Relaxed point defects in MgHgZn2S4 (I-42m)

Each is one defect in a periodic cell, named by the atoms that it adds and removes. Nearby atoms may have rearranged, and its site needn't be the most stable one. Unless it was free, the lattice is the bulk crystal's, which may come from another functional.

One interstitial Al atom (AlHg6Mg6S24Zn12, charge +3), loosely relaxed in r2SCAN:
49
Lattice="2.7721 -8.3163 -5.6687 2.7721 8.3163 -5.6687 8.3163 -2.7721 5.6687" pbc="T T T"
Mg 5.549 0 -11.304
Zn 5.562 -2.793 -8.555
Zn 8.099 -0.001 -8.524
S 4.134 1.437 -7.263
S 4.168 -4.101 -7.222
S 6.937 -1.456 -7.233
Hg 5.329 5.278 -5.945
Mg 8.286 -2.802 -5.757
Hg 5.626 -5.569 -5.72
Mg 2.841 -2.745 -5.736
Hg 5.495 -0.007 -5.671
Mg 2.811 2.724 -5.691
Mg 8.347 2.726 -5.661
Hg 11.149 -0.025 -5.073
S 4.102 -6.937 -4.193
S 6.965 -4.08 -4.182
S 7.013 1.396 -4.181
S 12.513 -4.108 -4.133
S 4.11 -1.457 -4.142
S 9.571 -1.548 -4.125
S 4.138 4.084 -4.149
Zn 8.338 -5.329 -2.88
Zn 5.553 -2.753 -2.877
Zn 2.795 -0.031 -2.878
Zn 8.279 -0.023 -2.854
Zn 5.576 2.695 -2.902
Zn 8.3 5.298 -2.9
Zn 2.838 -5.554 -2.812
Zn 11.084 -2.783 -2.801
Al 8.336 -8.33 -2.745
S 9.667 -9.691 -1.592
S 6.992 -6.983 -1.598
S 6.893 -1.366 -1.574
S 4.209 1.32 -1.609
S 9.804 1.258 -1.604
S 6.855 4.133 -1.559
S 4.313 -4.242 -1.55
S 9.766 -4.197 -1.522
S 1.314 -1.287 -1.543
Hg 8.625 2.941 -0.25
Mg 5.551 -0.009 -0.157
Hg 8.306 -2.739 -0.021
S 6.935 -4.27 1.487
S 9.797 -1.382 1.491
S 9.897 -6.784 1.579
S 4.275 -1.29 1.609
S 6.842 1.26 1.601
Zn 8.346 -5.541 2.831
Zn 8.567 -0.01 2.808

One interstitial Al atom (AlHg6Mg6S24Zn12, charge +1), loosely relaxed in r2SCAN:
49
Lattice="2.7721 -8.3163 -5.6687 2.7721 8.3163 -5.6687 8.3163 -2.7721 5.6687" pbc="T T T"
S 4.516 -1.124 -9.231
Zn 8.307 -0.065 -8.472
Zn 5.873 -2.792 -8.296
S 4.006 -4.083 -7.434
S 7.173 -1.466 -6.989
S 4.116 1.637 -7.036
Hg 5.53 -0.02 -5.751
Hg 11.093 -0.031 -5.691
Mg 8.221 2.787 -5.654
Mg 8.524 -2.953 -5.622
Mg 2.744 8.129 -5.578
Hg 5.683 -5.857 -5.497
S 6.965 -4.15 -4.162
S 4.088 -1.465 -4.2
S 6.932 1.406 -4.168
S 4.043 4.155 -4.193
S 4.045 -7.036 -4.093
S 9.696 -1.478 -4.113
S 9.459 -7.265 -3.765
Al 11.115 -5.53 -3.351
Zn 5.466 2.749 -2.993
Zn 5.514 -2.778 -2.895
Zn 2.748 -0.085 -2.873
Zn 8.344 0.027 -2.935
Zn 8.071 -5.635 -2.757
Zn 2.755 -5.509 -2.822
Zn 11.167 -2.489 -2.69
S 6.747 4.266 -1.851
S 9.829 -4.318 -1.76
S 9.686 1.387 -1.66
S 4.218 -4.186 -1.577
S 1.307 -1.366 -1.564
S 6.87 -1.307 -1.643
S 4.182 1.325 -1.619
S 9.687 -9.984 -1.416
S 6.755 -6.934 -1.433
Mg 5.582 0.052 -0.061
Hg 8.177 3.004 -0.122
Mg 11.087 -5.58 -0.044
Hg 2.795 -2.763 -0.019
Mg 10.91 0.16 -0.004
Hg 8.073 -2.587 0.075
S 9.776 -6.904 1.474
S 6.891 -4.241 1.478
S 9.749 -1.386 1.504
S 4.205 -1.273 1.452
Zn 5.514 -2.762 2.711
Zn 8.342 -5.591 2.783
Zn 8.261 -0.344 2.956

One interstitial Al atom (AlHg6Mg6S24Zn12, charge +2, atomic moments summing to 0.6 μB), relaxed in r2SCAN:
49
Lattice="2.7721 -8.3163 -5.6687 2.7721 8.3163 -5.6687 8.3163 -2.7721 5.6687" pbc="T T T"
Zn 8.028 0.018 -8.639
Zn 5.57 -2.79 -8.498
S 4.143 -4.119 -7.222
S 6.957 -1.414 -7.23
S 4.168 1.429 -7.227
Hg 5.363 5.304 -5.928
Hg 5.636 -5.537 -5.7
Mg 2.782 -2.814 -5.683
Mg 13.79 -2.772 -5.675
Mg 8.383 -2.674 -5.738
Mg 8.331 2.641 -5.691
Mg 2.859 2.75 -5.691
Hg 5.491 -0.036 -5.627
Hg 11.141 0.042 -5.491
S 4.021 -6.909 -4.278
S 6.991 -3.98 -4.255
S 12.521 -4.109 -4.092
S 4.1 -1.491 -4.129
S 9.651 -1.458 -4.075
S 7.003 1.379 -4.135
S 4.153 4.103 -4.116
Zn 8.306 5.232 -2.967
Zn 8.336 -5.259 -2.943
Zn 5.571 -2.757 -2.856
Zn 5.567 2.691 -2.861
Zn 2.827 -5.549 -2.813
Zn 11.088 -2.754 -2.784
Zn 2.817 -0.053 -2.839
Zn 8.297 -0.038 -2.813
Zn 11.105 2.749 -2.809
Al 8.322 -8.33 -2.476
S 6.744 -6.744 -1.901
S 4.227 1.299 -1.553
S 4.314 -4.244 -1.534
S 9.782 -4.213 -1.521
S 6.879 -1.361 -1.518
S 1.312 -1.301 -1.519
S 9.777 1.277 -1.532
S 6.859 4.146 -1.539
Hg 8.567 2.94 -0.168
Hg 8.319 -2.771 -0.001
Mg 5.55 -0.021 -0.039
S 6.935 -4.362 1.435
S 9.882 -1.407 1.456
S 9.84 -6.833 1.64
S 4.288 -1.276 1.708
S 6.816 1.234 1.705
Zn 8.602 -0.046 2.749
S 7.104 -1.625 3.802
